Relaxed point defects in GeS (Cmcm)

Each is one defect in a periodic cell, named by the atoms that it adds and removes. Nearby atoms may have rearranged, and its site needn't be the most stable one. Unless it was free, the lattice is the bulk crystal's, which may come from another functional.

One Ge vacancy (Ge23S24, charge -2), relaxed in r2SCAN+rVV10:
47
Lattice="-10.2836 0 0 -5.1418 -6.7453 8.2866 -5.1418 6.7453 8.2866" pbc="T T T"
Ge -6.809 0.718 1.072
Ge -3.478 0.711 1.082
Ge -10.288 0.006 2.066
S -8.708 -1.775 2.823
S -11.85 -1.778 2.86
Ge -6.804 -0.713 3.057
Ge -3.471 -0.717 3.069
S -5.14 -2.226 3.153
Ge -10.267 0.62 4.672
Ge -6.828 0.682 5.13
Ge -3.436 0.689 5.136
S -8.558 2.077 5.225
S -5.136 2.155 5.223
S -11.977 2.065 5.259
Ge -10.268 -0.626 6.967
S -11.984 -2.095 7.196
S -8.559 -2.105 7.233
Ge -13.718 -0.674 7.211
Ge -6.831 -0.679 7.213
S -10.287 4.591 7.201
S -13.724 4.674 7.181
S -6.864 4.666 7.196
S -5.13 -2.148 7.315
Ge -5.153 6.122 7.749
Ge -10.277 0.656 9.248
S -10.281 -4.518 9.272
Ge -13.706 0.685 9.315
Ge -6.846 0.685 9.316
S -15.418 2.14 9.355
S -11.99 2.125 9.357
S -8.566 2.123 9.378
S -13.86 -4.969 9.558
S -6.719 -4.962 9.604
S -11.999 -2.122 11.337
S -15.428 -2.138 11.358
S -8.573 -2.122 11.359
Ge -17.14 -0.682 11.397
Ge -13.717 -0.681 11.396
Ge -10.288 -0.656 11.465
S -15.435 2.148 13.406
Ge -17.131 0.675 13.502
Ge -13.733 0.68 13.501
S -12.007 2.11 13.486
S -8.58 2.098 13.521
Ge -10.299 0.631 13.743
Ge -17.128 -0.687 15.578
Ge -13.734 -0.684 15.581

One Ge vacancy (Ge23S24, charge -4), loosely relaxed in r2SCAN+rVV10:
47
Lattice="-10.2836 0 0 -5.1418 -6.7453 8.2866 -5.1418 6.7453 8.2866" pbc="T T T"
Ge -6.801 0.744 1.099
Ge -3.481 0.736 1.08
Ge -10.282 0.006 2.065
S -11.915 -1.855 2.939
S -8.646 -1.856 2.934
Ge -3.479 -0.745 3.044
Ge -6.803 -0.739 3.062
S -5.144 -2.245 3.159
Ge -10.28 0.534 4.585
Ge -6.837 0.699 5.109
Ge -3.445 0.702 5.088
S -11.974 2.058 5.135
S -8.588 2.062 5.128
S -5.143 2.175 5.251
Ge -10.271 -0.56 6.899
S -11.979 -2.08 7.125
S -8.575 -2.092 7.135
Ge -13.708 -0.664 7.165
Ge -6.853 -0.667 7.186
S -10.281 4.574 7.172
S -5.136 -2.127 7.262
S -13.73 4.688 7.288
S -6.835 4.681 7.293
Ge -5.143 6.206 7.84
Ge -10.271 0.552 9.208
S -10.28 -4.5 9.265
Ge -13.688 0.658 9.29
Ge -6.876 0.658 9.311
S -11.97 2.086 9.266
S -8.586 2.095 9.318
S -15.424 2.098 9.364
S -13.792 -4.888 9.482
S -6.78 -4.888 9.49
S -15.428 -2.098 11.35
S -11.98 -2.094 11.401
S -8.597 -2.086 11.45
Ge -17.164 -0.657 11.423
Ge -13.692 -0.658 11.401
Ge -10.294 -0.55 11.512
Ge -17.136 0.669 13.546
Ge -13.707 0.67 13.526
S -15.423 2.131 13.456
S -11.985 2.093 13.581
S -8.583 2.082 13.593
Ge -10.289 0.562 13.817
Ge -17.12 -0.697 15.624
Ge -13.727 -0.697 15.604

One Ge vacancy (Ge23S24, charge -3, atomic moments summing to 0.7 μB), loosely relaxed in r2SCAN+rVV10:
47
Lattice="-10.2836 0 0 -5.1418 -6.7453 8.2866 -5.1418 6.7453 8.2866" pbc="T T T"
Ge -6.8 0.728 1.086
Ge -3.482 0.721 1.079
Ge -10.284 0.005 2.067
S -11.885 -1.812 2.921
S -8.672 -1.814 2.897
Ge -6.798 -0.727 3.063
Ge -3.48 -0.732 3.058
S -5.141 -2.24 3.155
Ge -10.275 0.576 4.616
Ge -6.831 0.692 5.121
Ge -3.445 0.699 5.11
S -11.977 2.062 5.181
S -8.574 2.068 5.166
S -5.141 2.17 5.253
Ge -10.269 -0.597 6.924
S -11.98 -2.091 7.148
S -8.568 -2.101 7.173
Ge -13.711 -0.674 7.181
Ge -6.842 -0.676 7.198
S -10.284 4.577 7.172
S -13.729 4.686 7.244
S -5.133 -2.141 7.279
S -6.85 4.677 7.258
Ge -5.15 6.169 7.807
Ge -10.274 0.603 9.222
S -10.28 -4.509 9.271
Ge -13.696 0.666 9.297
Ge -6.863 0.666 9.314
S -11.98 2.102 9.296
S -8.576 2.107 9.338
S -15.421 2.113 9.357
S -13.821 -4.933 9.505
S -6.752 -4.929 9.527
S -15.429 -2.113 11.356
S -11.988 -2.104 11.377
S -8.586 -2.1 11.418
Ge -17.154 -0.664 11.416
Ge -13.704 -0.666 11.398
Ge -10.29 -0.599 11.493
S -15.427 2.144 13.438
Ge -17.133 0.678 13.531
Ge -13.719 0.678 13.514
S -11.996 2.106 13.543
S -8.582 2.093 13.569
Ge -10.295 0.601 13.791
Ge -17.121 -0.695 15.603
Ge -13.735 -0.693 15.591

One S vacancy (Ge24S23, charge -2), relaxed in r2SCAN+rVV10:
47
Lattice="-10.2836 0 0 -5.1418 -6.7453 8.2866 -5.1418 6.7453 8.2866" pbc="T T T"
Ge -10.282 0.642 1.035
Ge -6.861 0.626 1.031
Ge -3.421 0.624 1.007
S -12 -2.14 3.105
S -8.583 -2.147 3.098
S -5.144 -2.128 3.059
Ge -10.289 -0.687 3.135
Ge -3.437 -0.67 3.136
Ge -6.86 -0.679 3.162
Ge -10.274 0.666 5.234
S -11.998 2.101 5.209
S -8.566 2.115 5.182
Ge -6.873 0.621 5.321
Ge -3.415 0.609 5.293
S -5.141 2.074 5.267
S -11.973 -2.176 7.206
S -10.288 4.576 7.238
S -5.141 -2.051 7.256
Ge -10.29 -0.704 7.309
S -6.842 4.542 7.317
S -13.712 4.558 7.29
S -8.528 -2.082 7.353
Ge -13.654 -0.664 7.457
Ge -6.834 -0.567 7.529
Ge -13.956 1.142 9.226
S -13.712 -4.652 9.306
S -10.282 -4.669 9.344
S -6.853 -4.654 9.32
Ge -10.304 0.736 9.342
S -8.683 2.21 9.301
Ge -6.607 1.196 9.394
S -11.924 2.211 9.458
Ge -17.179 -0.644 11.121
Ge -13.727 -0.609 11.072
S -8.572 -2.171 11.329
S -15.437 -2.072 11.295
S -12.034 -2.13 11.262
Ge -10.286 -0.735 11.32
Ge -17.157 0.554 13.34
Ge -13.684 0.552 13.312
Ge -10.287 0.608 13.433
S -15.418 1.994 13.479
S -8.571 2.049 13.508
S -11.999 2.051 13.533
Ge -17.141 -0.717 15.48
Ge -13.701 -0.737 15.458
Ge -10.283 -0.739 15.523

One S vacancy (Ge24S23, charge -1, atomic moments summing to 0.6 μB), relaxed in r2SCAN+rVV10:
47
Lattice="-10.2836 0 0 -5.1418 -6.7453 8.2866 -5.1418 6.7453 8.2866" pbc="T T T"
Ge -10.282 0.642 1.032
Ge -6.861 0.628 1.028
Ge -3.42 0.624 1.023
S -5.147 -2.147 3.047
S -8.59 -2.153 3.1
S -11.994 -2.147 3.114
Ge -10.291 -0.688 3.128
Ge -6.866 -0.702 3.131
Ge -3.435 -0.696 3.126
Ge -10.286 0.689 5.206
Ge -6.874 0.652 5.243
Ge -3.426 0.654 5.233
S -12.008 2.128 5.17
S -8.569 2.131 5.152
S -5.151 2.104 5.217
S -5.146 -2.083 7.188
S -13.718 4.553 7.239
S -10.286 4.553 7.229
S -11.991 -2.095 7.275
S -8.567 -2.063 7.341
Ge -10.293 -0.633 7.305
S -6.831 4.534 7.28
Ge -13.712 -0.636 7.358
Ge -6.841 -0.609 7.385
S -13.709 -4.654 9.305
S -10.281 -4.674 9.334
S -6.857 -4.657 9.304
Ge -10.3 0.796 9.34
Ge -13.968 0.91 9.323
Ge -6.582 0.974 9.33
S -8.56 2.2 9.326
S -12.052 2.192 9.416
Ge -17.127 -0.635 11.233
S -11.995 -2.114 11.291
S -8.564 -2.096 11.283
Ge -13.722 -0.662 11.251
Ge -10.284 -0.662 11.332
S -15.432 -2.116 11.361
Ge -17.14 0.599 13.41
Ge -13.685 0.591 13.415
Ge -10.275 0.643 13.459
S -15.407 2.037 13.519
S -11.998 2.078 13.541
S -8.555 2.081 13.531
Ge -13.697 -0.764 15.506
Ge -17.141 -0.74 15.502
Ge -10.281 -0.735 15.522

One interstitial Ge atom (Ge25S24, charge +2), loosely relaxed in r2SCAN+rVV10:
49
Lattice="-10.2836 0 0 -5.1418 -6.7453 8.2866 -5.1418 6.7453 8.2866" pbc="T T T"
Ge -6.847 0.641 1.079
Ge -3.444 0.638 1.075
Ge -10.287 0.436 1.248
S -5.136 -2.115 3.048
Ge -6.858 -0.69 3.182
Ge -3.414 -0.689 3.175
S -12.036 -2.198 3.255
S -8.524 -2.195 3.269
Ge -10.282 -0.827 3.349
S -8.581 2.231 5.05
S -11.967 2.223 5.123
Ge -10.267 0.781 5.237
Ge -6.866 0.799 5.182
Ge -3.41 0.801 5.18
S -5.139 2.221 5.225
S -5.137 -1.846 6.855
S -12.003 -2.051 7.226
S -10.291 4.599 7.239
S -6.861 4.575 7.245
Ge -5.149 -4.288 7.331
S -8.554 -2.051 7.308
Ge -10.279 -0.615 7.284
Ge -13.613 -0.497 7.273
Ge -6.944 -0.497 7.283
S -13.714 4.58 7.266
Ge -10.29 0.753 9.343
S -10.286 -4.638 9.388
Ge -13.729 0.765 9.426
Ge -6.843 0.764 9.427
S -11.998 2.187 9.449
S -8.577 2.184 9.375
S -13.798 -4.701 9.466
S -6.777 -4.701 9.473
S -15.428 2.215 9.461
S -12.036 -2.201 11.241
Ge -10.291 -0.816 11.244
S -8.543 -2.197 11.287
S -15.434 -2.126 11.318
Ge -17.158 -0.702 11.408
Ge -13.706 -0.708 11.401
Ge -10.284 0.451 13.352
S -11.932 2.034 13.416
S -8.636 2.034 13.38
Ge -17.119 0.637 13.513
Ge -13.728 0.629 13.514
S -15.422 2.104 13.508
Ge -17.155 -0.716 15.574
Ge -13.708 -0.724 15.569
Ge -10.289 -0.723 15.568

One interstitial Ge atom (Ge25S24, charge -2), relaxed in r2SCAN+rVV10:
49
Lattice="-10.2836 0 0 -5.1418 -6.7453 8.2866 -5.1418 6.7453 8.2866" pbc="T T T"
Ge -3.187 0.32 0.991
Ge -6.799 0.502 1.003
Ge -10.054 0.649 0.965
Ge -10.316 -0.996 2.885
S -5.133 -2.199 3.089
Ge -3.388 -0.803 3.217
Ge -6.834 -0.733 3.16
S -8.477 -2.25 3.324
S -12.045 -2.073 4.041
Ge -10.258 0.541 4.953
S -11.952 2.057 4.974
S -8.595 2.088 5.023
Ge -3.447 0.714 5.144
S -5.148 2.182 5.118
Ge -6.848 0.71 5.195
S -6.88 4.546 6.333
S -13.614 4.342 7.019
Ge -10.277 -0.579 7.199
S -10.264 4.448 7.169
S -8.551 -2.037 7.283
S -5.123 -1.963 7.301
Ge -13.672 -0.521 7.305
Ge -6.869 -0.537 7.348
Ge -5.132 5.649 7.372
S -11.991 -2.012 7.473
S -10.085 -4.974 9.232
S -6.753 -4.805 9.231
S -13.511 -4.616 9.226
Ge -10.246 0.715 9.307
Ge -13.822 1.014 9.274
S -5.974 4.396 9.307
Ge -6.814 0.868 9.426
S -11.911 2.175 9.435
S -8.607 2.208 9.375
Ge -15.48 2.469 10.399
S -12.065 -2.07 11.12
Ge -13.764 -0.598 11.205
S -8.64 -2.205 11.318
S -15.453 -2.099 11.295
Ge -17.239 -0.734 11.3
Ge -10.314 -0.682 11.35
Ge -13.763 0.588 13.433
Ge -17.189 0.561 13.462
Ge -10.279 0.444 13.601
S -11.989 1.944 13.594
S -15.488 2.028 13.628
S -8.617 1.991 13.555
Ge -13.664 -0.893 15.369
Ge -17.135 -0.874 15.476

One interstitial S atom (Ge24S25, charge +2), loosely relaxed in r2SCAN+rVV10:
49
Lattice="-10.2836 0 0 -5.1418 -6.7453 8.2866 -5.1418 6.7453 8.2866" pbc="T T T"
Ge -10.263 0.744 1.041
Ge -6.822 0.747 1.048
Ge -3.369 0.758 1.013
S -5.102 -2.087 3.042
S -8.535 -2.063 3.088
Ge -6.812 -0.633 3.096
Ge -3.426 -0.612 3.086
Ge -10.205 -0.572 3.151
S -11.945 -1.996 3.347
Ge -6.831 0.688 5.216
Ge -3.389 0.724 5.187
Ge -10.237 0.718 5.264
S -11.962 2.145 5.291
S -8.521 2.146 5.331
S -5.116 2.118 5.42
S -6.798 4.778 6.821
S -11.986 -2.264 7.108
S -8.555 -2.272 7.115
S -5.111 -2.272 7.056
Ge -13.696 -0.83 7.103
Ge -10.267 -0.833 7.205
Ge -6.83 -0.846 7.156
S -13.678 4.701 7.196
S -10.243 4.671 7.263
S -5.912 3.563 9.209
Ge -13.632 0.479 9.255
Ge -10.28 0.47 9.312
S -8.554 1.895 9.27
S -11.977 1.959 9.31
S -13.688 -4.567 9.354
S -10.242 -4.568 9.389
S -6.817 -4.541 9.372
Ge -6.982 0.314 9.36
S -15.519 1.799 9.821
Ge -13.753 -0.783 11.415
Ge -10.302 -0.814 11.428
S -15.433 -2.252 11.502
S -12.042 -2.219 11.479
Ge -17.196 -0.877 11.514
S -8.633 -2.295 11.608
S -8.54 2.168 13.332
Ge -17.134 0.708 13.45
Ge -13.718 0.751 13.396
Ge -10.265 0.753 13.374
S -15.439 2.176 13.433
S -11.996 2.168 13.396
Ge -17.094 -0.616 15.546
Ge -13.705 -0.602 15.48
Ge -10.206 -0.556 15.465

One interstitial S atom (Ge24S25, charge -2), relaxed in r2SCAN+rVV10:
49
Lattice="-10.2836 0 0 -5.1418 -6.7453 8.2866 -5.1418 6.7453 8.2866" pbc="T T T"
Ge -10.375 0.781 1.01
Ge -3.48 0.773 1.006
Ge -6.887 0.603 1.234
S -5.151 -2.143 3.009
Ge -10.356 -0.67 2.973
S -12.091 -2.088 3.118
Ge -3.511 -0.618 3.083
Ge -6.991 -0.855 3.361
S -11.836 1.984 5.146
S -8.087 -1.843 5.158
Ge -10.068 0.471 5.174
Ge -3.421 0.766 5.171
Ge -6.63 0.898 5.182
S -8.525 2.12 5.207
S -4.973 2.404 5.244
Ge -6.987 -0.878 6.951
S -13.671 4.669 7.015
S -5.145 -2.175 7.215
S -12.087 -2.108 7.159
Ge -13.795 -0.642 7.222
S -10.294 4.652 7.226
S -6.858 4.654 7.246
Ge -10.377 -0.67 7.357
S -8.697 -1.836 8.253
S -6.926 -4.509 9.072
Ge -6.876 0.583 9.107
S -8.582 2.101 9.222
S -10.358 -4.581 9.344
Ge -13.765 0.762 9.319
Ge -10.364 0.766 9.334
S -13.735 -4.628 9.41
S -15.5 2.15 9.383
S -12.068 2.229 9.464
S -13.832 4.87 10.387
S -11.991 -2.104 11.31
Ge -13.717 -0.659 11.35
Ge -17.136 -0.608 11.322
S -15.425 -2.099 11.359
Ge -10.248 -0.675 11.374
S -8.529 -2.092 11.591
Ge -17.077 0.684 13.448
Ge -13.692 0.701 13.446
S -8.546 2.107 13.447
Ge -10.251 0.643 13.454
S -11.944 2.102 13.453
S -15.382 2.18 13.464
Ge -13.731 -0.651 15.53
Ge -10.253 -0.666 15.533
Ge -17.134 -0.592 15.576

One interstitial S atom (Ge24S25, charge -4), loosely relaxed in r2SCAN+rVV10:
49
Lattice="-10.2836 0 0 -5.1418 -6.7453 8.2866 -5.1418 6.7453 8.2866" pbc="T T T"
Ge -10.362 0.696 0.976
Ge -3.473 0.583 1.246
Ge -6.846 0.511 1.309
Ge -10.231 -0.761 2.928
S -5.009 -2.217 3.143
S -11.971 -2.132 3.201
Ge -6.86 -0.953 3.439
Ge -3.386 -0.613 3.487
S -11.512 2.074 4.344
Ge -9.925 0.552 5.006
S -8.102 -1.899 5.168
S -4.809 2.37 5.213
Ge -6.306 0.715 5.315
S -8.231 1.997 5.315
Ge -13.197 1.061 5.557
Ge -7.062 -1.092 7.038
S -13.647 4.636 7.008
Ge -14.146 -0.844 7.056
S -12.24 -2.147 7.239
Ge -10.644 -0.571 7.189
S -10.292 4.589 7.199
S -6.844 4.621 7.268
S -5.384 -2.493 7.573
S -8.944 -1.759 8.202
S -6.974 -4.677 9.024
Ge -6.895 0.588 9.083
Ge -13.762 0.75 9.142
Ge -10.415 0.779 9.242
S -8.607 2.096 9.226
S -10.316 -4.689 9.447
S -15.524 2.133 9.413
S -13.71 -4.722 9.473
S -12.077 2.265 9.493
S -13.704 4.744 10.412
S -15.372 -2.018 11.337
Ge -10.229 -0.67 11.28
Ge -17.113 -0.577 11.31
Ge -13.671 -0.553 11.292
S -11.982 -2.075 11.359
S -8.501 -2.083 11.555
Ge -10.239 0.607 13.397
Ge -13.678 0.636 13.497
Ge -17.057 0.657 13.482
S -15.362 2.145 13.54
S -11.933 2.057 13.459
S -8.537 2.073 13.529
Ge -10.244 -0.703 15.481
Ge -13.738 -0.684 15.644
Ge -17.109 -0.634 15.609

One interstitial S atom (Ge24S25, charge +1, atomic moments summing to 0.7 μB), loosely relaxed in r2SCAN+rVV10:
49
Lattice="-10.2836 0 0 -5.1418 -6.7453 8.2866 -5.1418 6.7453 8.2866" pbc="T T T"
Ge -3.39 0.769 1.04
Ge -10.286 0.741 1.051
Ge -6.836 0.76 1.058
S -5.135 -2.081 3.037
S -8.56 -2.067 3.076
Ge -10.263 -0.608 3.128
Ge -6.842 -0.627 3.1
Ge -3.455 -0.607 3.094
S -12.005 -2.013 3.305
Ge -10.253 0.687 5.236
Ge -6.841 0.679 5.236
Ge -3.413 0.71 5.191
S -11.973 2.127 5.298
S -8.542 2.126 5.34
S -5.131 2.111 5.49
S -6.829 4.841 6.824
S -8.55 -2.277 7.13
S -5.104 -2.283 7.067
Ge -13.683 -0.839 7.116
S -11.973 -2.275 7.178
Ge -6.822 -0.853 7.174
Ge -10.261 -0.829 7.204
S -13.664 4.745 7.175
S -10.248 4.715 7.263
S -5.775 3.416 8.94
Ge -13.612 0.438 9.272
Ge -10.248 0.48 9.311
S -11.965 1.948 9.328
S -8.512 1.907 9.278
S -13.711 -4.564 9.386
S -10.26 -4.547 9.409
S -6.832 -4.529 9.397
Ge -6.948 0.307 9.384
S -15.458 1.757 9.867
Ge -13.721 -0.804 11.427
Ge -10.29 -0.812 11.428
S -15.421 -2.261 11.525
S -12.013 -2.241 11.491
Ge -17.187 -0.884 11.526
S -8.624 -2.3 11.624
S -8.544 2.186 13.291
Ge -17.128 0.74 13.432
Ge -13.73 0.764 13.389
Ge -10.261 0.757 13.374
S -15.437 2.209 13.358
S -11.995 2.176 13.377
Ge -17.092 -0.566 15.531
Ge -13.723 -0.536 15.486
Ge -10.214 -0.527 15.468

Ge in place of one S atom (Ge25S23, charge -2), loosely relaxed in r2SCAN+rVV10:
48
Lattice="-10.2836 0 0 -5.1418 -6.7453 8.2866 -5.1418 6.7453 8.2866" pbc="T T T"
Ge -10.208 0.675 1.094
Ge -6.769 0.712 1.186
Ge -3.332 0.575 1.354
S -5.028 -2.254 2.83
Ge -10.195 -1.009 2.932
S -8.328 -2.218 3.061
Ge -6.617 -0.741 3.194
Ge -3.066 -1.133 3.278
S -8.695 1.794 5.011
Ge -10.442 0.329 5.084
Ge -3.652 0.562 5.073
S -12.045 1.881 5.195
Ge -6.894 0.498 5.382
S -5.268 1.993 6.007
S -6.884 4.867 6.954
S -10.262 4.771 7.136
Ge -10.378 -0.898 7.247
Ge -13.754 -0.711 7.246
S -13.68 4.77 7.205
S -12.109 -2.291 7.363
S -8.66 -2.339 7.384
S -5.195 -2.186 7.416
Ge -6.987 -0.848 7.437
Ge -15.592 2.67 8.651
S -8.729 2.104 9.125
Ge -10.375 0.637 9.22
Ge -13.873 0.873 9.205
S -11.995 2.131 9.248
Ge -6.876 0.839 9.251
S -6.785 -4.654 9.534
S -13.651 -4.609 9.458
S -10.176 -4.63 9.586
S -16.752 4.123 10.576
Ge -13.741 -0.476 11.309
S -12.05 -1.996 11.405
S -15.455 -1.941 11.428
Ge -10.316 -0.58 11.361
Ge -17.165 -0.489 11.364
S -8.572 -1.991 11.48
Ge -10.261 0.851 13.421
Ge -13.721 0.829 13.48
Ge -17.134 0.857 13.474
S -15.428 2.308 13.457
S -8.562 2.314 13.458
S -11.983 2.267 13.591
Ge -10.26 -0.514 15.474
Ge -17.097 -0.519 15.561
Ge -13.748 -0.441 15.606

Ge in place of one S atom (Ge25S23, charge -1, atomic moments summing to 0.5 μB), relaxed in r2SCAN+rVV10:
48
Lattice="-10.2836 0 0 -5.1418 -6.7453 8.2866 -5.1418 6.7453 8.2866" pbc="T T T"
Ge -10.28 0.674 1.029
Ge -6.846 0.686 1.033
Ge -3.427 0.688 1.035
S -12.015 -2.113 3.083
S -8.552 -2.107 3.098
S -5.146 -2.102 3.08
Ge -10.287 -0.677 3.107
Ge -6.845 -0.637 3.132
Ge -3.443 -0.643 3.13
Ge -10.289 0.655 5.212
S -11.998 2.107 5.233
S -8.582 2.106 5.212
Ge -6.855 0.662 5.261
Ge -3.443 0.663 5.261
S -5.149 2.13 5.316
S -12.018 -2.195 7.165
S -8.567 -2.195 7.165
Ge -10.294 -0.772 7.239
S -13.696 4.624 7.244
S -10.278 4.634 7.239
S -6.867 4.632 7.214
S -5.151 -2.113 7.261
Ge -13.695 -0.69 7.341
Ge -6.892 -0.69 7.345
S -13.712 -4.618 9.324
S -10.279 -4.601 9.315
Ge -10.285 0.597 9.312
Ge -13.79 0.827 9.319
Ge -6.783 0.821 9.323
S -8.649 2.073 9.317
S -6.845 -4.615 9.357
S -11.921 2.075 9.357
Ge -15.433 2.624 9.423
S -15.423 -2.12 11.325
Ge -17.166 -0.7 11.276
Ge -13.682 -0.7 11.268
S -12 -2.204 11.39
S -8.561 -2.206 11.41
Ge -10.279 -0.773 11.363
Ge -17.13 0.635 13.387
Ge -13.697 0.634 13.383
Ge -10.27 0.645 13.419
S -15.415 2.09 13.381
S -8.562 2.095 13.443
S -11.983 2.092 13.473
Ge -17.125 -0.656 15.502
Ge -10.277 -0.681 15.508
Ge -13.719 -0.646 15.498

S in place of one Ge atom (Ge23S25, charge -2), loosely relaxed in r2SCAN+rVV10:
48
Lattice="-10.2836 0 0 -5.1418 -6.7453 8.2866 -5.1418 6.7453 8.2866" pbc="T T T"
Ge -7.013 0.538 0.948
S -10.301 1.149 2.069
S -11.888 -1.925 2.926
Ge -3.358 -0.504 2.948
S -8.512 -2.15 3.042
S -4.992 -2.087 3.043
Ge -6.77 -0.719 3.04
Ge -10.124 -0.653 3.463
S -5.133 2.094 5.139
Ge -6.824 0.619 5.163
Ge -3.409 0.646 5.151
S -11.974 2.082 5.245
S -8.53 2.075 5.345
Ge -10.26 0.653 5.53
S -13.823 4.607 6.721
S -10.355 4.407 6.987
S -6.868 4.649 7.107
S -8.586 -2.114 7.241
S -5.128 -2.161 7.304
S -11.99 -2.101 7.255
Ge -13.725 -0.677 7.252
Ge -6.842 -0.705 7.263
Ge -10.274 -0.67 7.57
Ge -5.179 6.185 7.723
S -7.107 -4.892 8.121
Ge -8.678 -6.001 9.053
S -10.502 -4.685 9.172
S -15.406 2.17 9.229
S -11.991 2.156 9.214
Ge -13.701 0.708 9.33
Ge -6.829 0.718 9.319
S -8.556 2.149 9.329
Ge -10.291 0.733 9.615
S -13.674 -4.676 10.005
S -8.549 -2.079 11.091
S -15.415 -2.102 11.306
S -11.969 -2.042 11.293
Ge -17.124 -0.654 11.371
Ge -13.715 -0.625 11.433
Ge -10.224 -0.651 11.657
S -11.938 2.04 13.027
S -15.411 2.151 13.398
Ge -17.101 0.678 13.49
Ge -13.682 0.716 13.533
S -8.543 2.091 13.535
Ge -10.293 0.632 13.784
Ge -17.216 -0.897 15.389
Ge -13.825 -0.851 15.487

S in place of one Ge atom (Ge23S25, charge -4), loosely relaxed in r2SCAN+rVV10:
48
Lattice="-10.2836 0 0 -5.1418 -6.7453 8.2866 -5.1418 6.7453 8.2866" pbc="T T T"
Ge -10.223 -0.768 2.073
S -9.738 1.281 2.934
S -8.525 -2.039 2.952
Ge -7.024 -0.376 3.041
Ge -3.408 -0.411 3.022
S -11.946 -1.811 3.206
S -5.188 -1.784 3.226
Ge -10.255 0.877 5.051
Ge -3.427 0.821 5.181
Ge -6.915 0.792 5.272
S -5.176 2.223 5.348
S -12.036 2.252 5.533
S -8.552 2.181 5.893
S -11.99 -2.131 7.079
S -8.574 -2.146 7.098
Ge -10.28 -0.63 7.05
Ge -13.702 -0.694 7.168
Ge -6.853 -0.716 7.227
S -10.295 4.422 7.198
S -5.127 -2.152 7.332
S -13.825 4.776 7.297
Ge -11.973 5.907 7.284
S -6.812 4.8 7.435
S -13.703 -4.874 8.409
S -6.768 -4.919 8.703
Ge -11.993 -5.955 9.132
Ge -8.595 -5.968 9.142
S -10.285 -4.502 9.305
Ge -10.263 0.502 9.322
Ge -13.677 0.599 9.31
S -15.423 2.033 9.319
Ge -6.881 0.595 9.366
S -11.96 2.024 9.394
S -8.583 2.032 9.515
S -12.045 -2.299 11.193
S -15.448 -2.264 11.267
S -8.578 -2.262 11.256
Ge -17.159 -0.818 11.409
Ge -13.727 -0.831 11.35
Ge -10.328 -0.796 11.468
S -8.653 1.858 13.196
S -12.001 1.922 13.286
S -15.456 2.005 13.305
Ge -13.736 0.545 13.442
Ge -17.169 0.542 13.49
Ge -10.34 0.345 13.719
Ge -13.793 -0.802 15.544
Ge -10.331 -0.105 16.206

S in place of one Ge atom (Ge23S25, charge +1, atomic moments summing to 0.7 μB), relaxed in r2SCAN+rVV10:
48
Lattice="-10.2836 0 0 -5.1418 -6.7453 8.2866 -5.1418 6.7453 8.2866" pbc="T T T"
S -10.369 0.432 0.924
Ge -3.384 0.606 1.009
S -8.55 -2.05 2.947
S -11.987 -2.162 3.116
S -5.155 -2.105 3.139
Ge -10.307 -0.715 3.107
Ge -3.416 -0.694 3.109
Ge -6.819 -0.595 3.058
Ge -6.849 0.693 5.181
Ge -3.419 0.68 5.183
Ge -10.282 0.753 5.169
S -5.127 2.132 5.211
S -12.006 2.156 5.248
S -8.564 2.153 5.301
S -6.933 4.526 7.145
S -11.98 -2.17 7.222
S -8.544 -2.149 7.16
Ge -13.699 -0.719 7.229
Ge -10.274 -0.736 7.185
Ge -6.831 -0.696 7.224
S -5.133 -2.158 7.259
S -13.749 4.689 7.338
S -10.381 4.684 7.319
S -6.653 -4.842 9.291
S -10.104 -4.562 9.313
Ge -13.719 0.648 9.305
Ge -10.283 0.682 9.272
Ge -6.861 0.656 9.315
S -15.427 2.101 9.344
Ge -11.943 -5.855 9.362
S -12.007 2.1 9.369
S -8.573 2.114 9.369
S -13.488 -4.332 9.682
Ge -10.296 -0.724 11.333
S -12.011 -2.161 11.428
S -15.452 -2.146 11.444
S -8.573 -2.145 11.395
Ge -17.15 -0.681 11.394
Ge -13.736 -0.708 11.374
Ge -13.753 0.686 13.432
Ge -10.322 0.755 13.39
S -12.051 2.156 13.443
Ge -17.179 0.703 13.463
S -15.455 2.14 13.46
S -8.607 2.166 13.539
Ge -10.393 -0.774 15.379
Ge -13.748 -0.706 15.483
Ge -17.198 -0.551 15.584

S in place of one Ge atom (Ge23S25, charge -1, atomic moments summing to 0.7 μB), loosely relaxed in r2SCAN+rVV10:
48
Lattice="-10.2836 0 0 -5.1418 -6.7453 8.2866 -5.1418 6.7453 8.2866" pbc="T T T"
Ge -6.882 0.618 1.072
S -10.2 0.803 1.745
Ge -3.265 -0.506 2.934
S -4.933 -2.053 2.982
S -11.847 -1.997 2.953
Ge -6.723 -0.718 3.129
S -8.403 -2.22 3.181
Ge -10.056 -0.748 3.414
Ge -3.361 0.658 5.131
Ge -6.771 0.648 5.232
S -11.921 2.096 5.194
S -5.076 2.114 5.225
S -8.479 2.115 5.313
Ge -10.197 0.681 5.408
S -10.468 4.492 7.061
S -13.93 4.71 7.146
S -11.978 -2.132 7.234
Ge -13.701 -0.691 7.213
S -5.108 -2.169 7.259
S -8.563 -2.146 7.262
Ge -6.825 -0.723 7.302
S -6.947 4.712 7.253
Ge -10.259 -0.696 7.426
S -7.082 -4.891 8.061
Ge -8.649 -5.96 9.071
S -11.998 2.128 9.214
Ge -13.711 0.678 9.299
S -15.423 2.135 9.297
S -8.562 2.124 9.341
S -10.408 -4.584 9.377
Ge -6.845 0.679 9.37
Ge -10.293 0.693 9.463
S -13.735 -4.697 9.798
S -8.557 -2.15 11.255
S -15.438 -2.143 11.335
S -12.011 -2.1 11.381
Ge -17.144 -0.69 11.431
Ge -13.743 -0.659 11.4
Ge -10.259 -0.697 11.503
S -12.006 2.078 12.995
Ge -17.164 0.695 13.524
Ge -13.734 0.712 13.481
Ge -10.313 0.691 13.539
S -8.583 2.147 13.472
S -15.459 2.157 13.472
Ge -17.286 -0.758 15.527
Ge -13.927 -0.782 15.486
Ge -10.519 -0.374 15.782
